Relaxed structures from a DFT study of CH2CO adsorbed on Rh(211)

They can include metastable forms and reference structures, such as a clean host or a free molecule. Learned potentials proposed many of the starting structures, and made any amorphous part.

A slab (C2H2ORh72), relaxed in rev-vdW-DF2 with the first 36 atoms held:
77
Lattice="10.4379 0 0 -2.0876 10.227 0 0 0 25" pbc="T T F"
Rh 9.394 0.852 6
Rh 7.307 2.557 6
Rh 5.219 4.261 6
Rh 3.131 5.966 6
Rh 1.044 7.67 6
Rh -1.044 9.375 6
Rh 3.479 0 6.778
Rh 1.392 1.704 6.778
Rh -0.696 3.409 6.778
Rh 7.654 5.114 6.778
Rh 5.567 6.818 6.778
Rh 3.479 8.523 6.778
Rh 5.915 0.852 7.556
Rh 3.827 2.557 7.556
Rh 1.74 4.261 7.556
Rh -0.348 5.966 7.556
Rh 8.002 7.67 7.556
Rh 5.915 9.375 7.556
Rh 0 0 8.334
Rh 8.35 1.704 8.334
Rh 6.263 3.409 8.334
Rh 4.175 5.114 8.334
Rh 2.088 6.818 8.334
Rh 0 8.523 8.334
Rh 2.436 0.852 9.112
Rh 0.348 2.557 9.112
Rh 8.698 4.261 9.112
Rh 6.611 5.966 9.112
Rh 4.523 7.67 9.112
Rh 2.436 9.375 9.112
Rh 6.959 0 9.89
Rh 4.871 1.704 9.89
Rh 2.783 3.409 9.89
Rh 0.696 5.114 9.89
Rh -1.392 6.818 9.89
Rh 6.959 8.523 9.89
Rh -1.046 9.372 10.641
Rh 9.383 0.841 10.652
Rh 7.294 2.541 10.657
Rh 5.209 4.249 10.671
Rh 3.118 5.95 10.657
Rh 1.035 7.657 10.652
Rh 1.373 1.683 11.397
Rh 9.716 3.385 11.394
Rh 7.625 5.085 11.407
Rh 5.546 6.783 11.408
Rh 3.461 8.492 11.395
Rh 1.375 10.205 11.397
Rh 5.903 0.859 12.174
Rh 3.816 2.543 12.175
Rh 1.749 4.251 12.175
Rh -0.35 5.968 12.168
Rh 8.007 7.676 12.17
Rh 5.918 9.373 12.168
Rh 10.435 0.002 13.032
Rh 8.326 1.713 13.026
Rh 2.101 6.795 13.026
Rh 0.003 8.52 13.031
Rh 6.245 3.42 13.188
Rh 4.19 5.098 13.189
Rh 2.396 0.803 13.685
Rh 0.338 2.538 13.689
Rh 8.727 4.249 13.693
Rh 4.506 7.695 13.693
Rh 2.42 9.361 13.689
Rh 6.657 6.021 13.755
Rh 0.661 5.07 14.405
Rh -1.374 6.796 14.413
Rh 6.934 8.534 14.414
Rh 4.836 10.184 14.405
Rh 4.856 1.576 14.469
Rh 2.661 3.369 14.47
C 5.206 4.242 14.807
O 4.474 3.348 15.52
C 6.013 5.226 15.555
H 6.829 4.78 16.145
H 5.417 5.936 16.149

A slab (C2H2ORh72), relaxed in rev-vdW-DF2 with the first 36 atoms held:
77
Lattice="10.4379 0 0 -2.0876 10.227 0 0 0 25" pbc="T T F"
Rh 9.394 0.852 6
Rh 7.307 2.557 6
Rh 5.219 4.261 6
Rh 3.131 5.966 6
Rh 1.044 7.67 6
Rh -1.044 9.375 6
Rh 3.479 0 6.778
Rh 1.392 1.704 6.778
Rh -0.696 3.409 6.778
Rh 7.654 5.114 6.778
Rh 5.567 6.818 6.778
Rh 3.479 8.523 6.778
Rh 5.915 0.852 7.556
Rh 3.827 2.557 7.556
Rh 1.74 4.261 7.556
Rh -0.348 5.966 7.556
Rh 8.002 7.67 7.556
Rh 5.915 9.375 7.556
Rh 0 0 8.334
Rh 8.35 1.704 8.334
Rh 6.263 3.409 8.334
Rh 4.175 5.114 8.334
Rh 2.088 6.818 8.334
Rh 0 8.523 8.334
Rh 2.436 0.852 9.112
Rh 0.348 2.557 9.112
Rh 8.698 4.261 9.112
Rh 6.611 5.966 9.112
Rh 4.523 7.67 9.112
Rh 2.436 9.375 9.112
Rh 6.959 0 9.89
Rh 4.871 1.704 9.89
Rh 2.783 3.409 9.89
Rh 0.696 5.114 9.89
Rh -1.392 6.818 9.89
Rh 6.959 8.523 9.89
Rh 5.207 4.251 10.644
Rh -1.051 9.366 10.645
Rh 9.379 0.842 10.659
Rh 7.295 2.541 10.653
Rh 3.121 5.956 10.653
Rh 1.035 7.653 10.654
Rh 1.363 1.688 11.411
Rh 9.711 3.375 11.406
Rh 7.636 5.09 11.388
Rh 5.545 6.797 11.396
Rh 3.46 8.498 11.401
Rh 1.374 10.206 11.396
Rh 5.921 0.856 12.18
Rh 3.83 2.555 12.173
Rh 1.719 4.236 12.19
Rh -0.347 5.959 12.174
Rh 7.999 7.674 12.17
Rh 5.914 9.377 12.185
Rh 6.259 3.425 13.016
Rh 4.17 5.1 13.026
Rh 2.09 6.812 13.033
Rh 0.002 8.518 13.03
Rh -2.072 10.203 13.001
Rh 8.356 1.708 13.191
Rh 2.442 0.833 13.691
Rh 8.681 4.307 13.699
Rh 6.595 5.96 13.691
Rh 4.513 7.638 13.705
Rh 2.42 9.357 13.701
Rh 0.365 2.544 13.77
Rh 4.825 1.661 14.409
Rh 2.779 3.378 14.418
Rh 0.677 5.105 14.418
Rh 9.013 6.796 14.409
Rh 6.929 8.464 14.414
Rh 4.802 10.153 14.459
C 8.663 1.75 15.155
O 9.825 1.942 15.587
C 7.527 1.27 15.936
H 6.743 2.04 16.052
H 7.793 0.785 16.887

A slab (C2H2ORh72), relaxed in rev-vdW-DF2 with the first 36 atoms held:
77
Lattice="10.4379 0 0 -2.0876 10.227 0 0 0 25" pbc="T T F"
Rh 9.394 0.852 6
Rh 7.307 2.557 6
Rh 5.219 4.261 6
Rh 3.131 5.966 6
Rh 1.044 7.67 6
Rh -1.044 9.375 6
Rh 3.479 0 6.778
Rh 1.392 1.704 6.778
Rh -0.696 3.409 6.778
Rh 7.654 5.114 6.778
Rh 5.567 6.818 6.778
Rh 3.479 8.523 6.778
Rh 5.915 0.852 7.556
Rh 3.827 2.557 7.556
Rh 1.74 4.261 7.556
Rh -0.348 5.966 7.556
Rh 8.002 7.67 7.556
Rh 5.915 9.375 7.556
Rh 0 0 8.334
Rh 8.35 1.704 8.334
Rh 6.263 3.409 8.334
Rh 4.175 5.114 8.334
Rh 2.088 6.818 8.334
Rh 0 8.523 8.334
Rh 2.436 0.852 9.112
Rh 0.348 2.557 9.112
Rh 8.698 4.261 9.112
Rh 6.611 5.966 9.112
Rh 4.523 7.67 9.112
Rh 2.436 9.375 9.112
Rh 6.959 0 9.89
Rh 4.871 1.704 9.89
Rh 2.783 3.409 9.89
Rh 0.696 5.114 9.89
Rh -1.392 6.818 9.89
Rh 6.959 8.523 9.89
Rh 9.389 0.835 10.639
Rh 7.302 2.543 10.635
Rh 5.204 4.253 10.647
Rh 1.034 7.663 10.65
Rh 3.12 5.957 10.65
Rh -1.047 9.364 10.653
Rh 1.375 1.678 11.402
Rh 9.718 3.389 11.408
Rh 7.642 5.082 11.402
Rh 5.558 6.784 11.421
Rh 3.463 8.5 11.397
Rh 1.375 10.206 11.403
Rh 5.918 0.853 12.176
Rh 3.831 2.557 12.184
Rh 1.737 4.261 12.176
Rh -0.359 5.958 12.177
Rh 7.991 7.649 12.183
Rh 5.917 9.371 12.172
Rh 8.38 1.674 12.978
Rh 6.244 3.413 13.021
Rh 4.146 5.129 13.015
Rh 2.075 6.821 13.038
Rh -0.001 8.524 13.043
Rh 8.35 10.214 13.024
Rh 2.433 0.849 13.706
Rh 0.346 2.544 13.702
Rh 4.503 7.686 13.695
Rh 2.426 9.374 13.704
Rh 8.657 4.187 13.815
Rh 6.596 5.99 13.755
Rh 2.748 3.373 14.419
Rh 0.648 5.058 14.408
Rh 9.039 6.797 14.418
Rh 6.937 8.516 14.418
Rh 4.856 10.185 14.424
Rh 4.907 1.691 14.464
C 6.823 3.712 15.002
O 6.47 4.846 15.502
C 6.467 2.462 15.708
H 7.325 1.755 15.777
H 5.997 2.632 16.69

A slab (C2H2ORh72), relaxed in rev-vdW-DF2 with the first 36 atoms held:
77
Lattice="10.4379 0 0 -2.0876 10.227 0 0 0 25" pbc="T T F"
Rh 9.394 0.852 6
Rh 7.307 2.557 6
Rh 5.219 4.261 6
Rh 3.131 5.966 6
Rh 1.044 7.67 6
Rh -1.044 9.375 6
Rh 3.479 0 6.778
Rh 1.392 1.704 6.778
Rh -0.696 3.409 6.778
Rh 7.654 5.114 6.778
Rh 5.567 6.818 6.778
Rh 3.479 8.523 6.778
Rh 5.915 0.852 7.556
Rh 3.827 2.557 7.556
Rh 1.74 4.261 7.556
Rh -0.348 5.966 7.556
Rh 8.002 7.67 7.556
Rh 5.915 9.375 7.556
Rh 0 0 8.334
Rh 8.35 1.704 8.334
Rh 6.263 3.409 8.334
Rh 4.175 5.114 8.334
Rh 2.088 6.818 8.334
Rh 0 8.523 8.334
Rh 2.436 0.852 9.112
Rh 0.348 2.557 9.112
Rh 8.698 4.261 9.112
Rh 6.611 5.966 9.112
Rh 4.523 7.67 9.112
Rh 2.436 9.375 9.112
Rh 6.959 0 9.89
Rh 4.871 1.704 9.89
Rh 2.783 3.409 9.89
Rh 0.696 5.114 9.89
Rh -1.392 6.818 9.89
Rh 6.959 8.523 9.89
Rh 9.381 0.839 10.654
Rh 7.295 2.544 10.658
Rh 5.208 4.246 10.655
Rh 3.121 5.952 10.654
Rh 1.032 7.654 10.658
Rh -1.058 9.36 10.652
Rh 1.369 1.683 11.395
Rh 9.726 3.387 11.399
Rh 7.637 5.094 11.396
Rh 5.55 6.792 11.396
Rh 3.463 8.499 11.393
Rh 1.369 10.202 11.396
Rh 5.912 0.849 12.174
Rh 3.821 2.556 12.179
Rh 1.744 4.261 12.171
Rh -0.332 5.957 12.2
Rh 8.005 7.673 12.189
Rh 5.913 9.37 12.179
Rh 8.347 1.702 13.043
Rh 6.259 3.408 13.043
Rh 4.167 5.111 13.034
Rh 2.092 6.814 13.034
Rh -0.007 8.518 13.021
Rh 8.346 10.224 13.034
Rh 2.425 0.844 13.692
Rh 0.34 2.536 13.696
Rh 8.672 4.237 13.689
Rh 6.592 5.96 13.698
Rh 4.512 7.659 13.694
Rh 2.426 9.366 13.688
Rh 4.836 1.655 14.413
Rh 2.757 3.361 14.411
Rh 6.913 8.491 14.417
Rh 4.829 10.186 14.413
Rh 0.643 5.101 14.497
Rh 8.996 6.787 14.458
H 0.307 8.115 15.879
C 0.208 5.994 16.223
C -0.38 7.316 16.191
O 0.325 5.112 17.05
H -1.005 7.566 17.059

A slab (C2H2ORh72), relaxed in rev-vdW-DF2 with the first 36 atoms held:
77
Lattice="10.4379 0 0 -2.0876 10.227 0 0 0 25" pbc="T T F"
Rh 9.394 0.852 6
Rh 7.307 2.557 6
Rh 5.219 4.261 6
Rh 3.131 5.966 6
Rh 1.044 7.67 6
Rh -1.044 9.375 6
Rh 3.479 0 6.778
Rh 1.392 1.704 6.778
Rh -0.696 3.409 6.778
Rh 7.654 5.114 6.778
Rh 5.567 6.818 6.778
Rh 3.479 8.523 6.778
Rh 5.915 0.852 7.556
Rh 3.827 2.557 7.556
Rh 1.74 4.261 7.556
Rh -0.348 5.966 7.556
Rh 8.002 7.67 7.556
Rh 5.915 9.375 7.556
Rh 0 0 8.334
Rh 8.35 1.704 8.334
Rh 6.263 3.409 8.334
Rh 4.175 5.114 8.334
Rh 2.088 6.818 8.334
Rh 0 8.523 8.334
Rh 2.436 0.852 9.112
Rh 0.348 2.557 9.112
Rh 8.698 4.261 9.112
Rh 6.611 5.966 9.112
Rh 4.523 7.67 9.112
Rh 2.436 9.375 9.112
Rh 6.959 0 9.89
Rh 4.871 1.704 9.89
Rh 2.783 3.409 9.89
Rh 0.696 5.114 9.89
Rh -1.392 6.818 9.89
Rh 6.959 8.523 9.89
Rh 9.385 0.836 10.662
Rh 7.294 2.542 10.656
Rh 5.209 4.25 10.658
Rh 3.126 5.958 10.658
Rh 1.038 7.656 10.661
Rh -1.051 9.359 10.659
Rh 1.377 1.685 11.389
Rh 9.728 3.384 11.391
Rh 7.634 5.093 11.395
Rh 5.547 6.802 11.411
Rh 3.468 8.5 11.409
Rh 1.381 10.202 11.394
Rh 5.926 0.838 12.188
Rh 3.828 2.554 12.175
Rh 1.745 4.261 12.179
Rh -0.347 5.963 12.18
Rh 7.995 7.669 12.18
Rh 5.917 9.368 12.186
Rh 8.346 1.69 13.031
Rh 6.266 3.399 13.034
Rh 4.177 5.116 13.044
Rh 2.101 6.816 13.047
Rh -0.001 8.52 13.037
Rh 8.347 10.218 13.036
Rh 2.418 0.843 13.69
Rh 0.342 2.539 13.692
Rh 8.705 4.229 13.689
Rh 6.63 5.917 13.675
Rh 2.41 9.375 13.686
Rh 4.51 7.648 13.834
Rh 4.813 1.689 14.408
Rh 2.746 3.36 14.415
Rh 0.665 5.058 14.415
Rh 9.05 6.744 14.411
Rh 6.891 0.034 14.452
Rh 6.997 8.432 14.487
C 5.173 8.137 15.717
H 6.301 6.334 16.201
O 4.685 9.218 16.224
C 6.279 7.425 16.282
H 6.726 7.84 17.194
